Relaxed crystal structures

TlLa5Se8 (I-4), relaxed in r2SCAN+rVV10:
{"group": "I-4", "cell": {"a": 9.17, "c": 9.059}, "sites": [["Tl", "2a", 0, 0, 0], ["La", "2c", 0, 0.5, 0.25], ["La", "8g", 0.1328, 0.2523, 0.6297], ["Se", "8g", 0.0747, 0.1812, 0.3112], ["Se", "8g", 0.0777, 0.3353, 0.9494]]}

KLa5Se8 (I-4), relaxed in r2SCAN+rVV10:
{"group": "I-4", "cell": {"a": 9.149, "c": 9.066}, "sites": [["K", "2a", 0, 0, 0], ["La", "2c", 0, 0.5, 0.25], ["La", "8g", 0.1309, 0.2527, 0.6287], ["Se", "8g", 0.0742, 0.1805, 0.31], ["Se", "8g", 0.0777, 0.3329, 0.9494]]}

BaLa2Se4 (I-42d), relaxed in r2SCAN+rVV10:
{"group": "I-42d", "cell": {"a": 9.285, "c": 9.216}, "sites": [["Ba", "4a", 0, 0, 0], ["La", "8d", 0.373, 0.25, 0.125], ["Se", "16e", 0.0775, 0.1694, 0.3107]]}

SrLa2Se4 (I-42d), relaxed in r2SCAN+rVV10:
{"group": "I-42d", "cell": {"a": 9.134, "c": 9.107}, "sites": [["Sr", "4a", 0, 0, 0], ["La", "8d", 0.3712, 0.25, 0.125], ["Se", "16e", 0.0752, 0.1742, 0.3057]]}
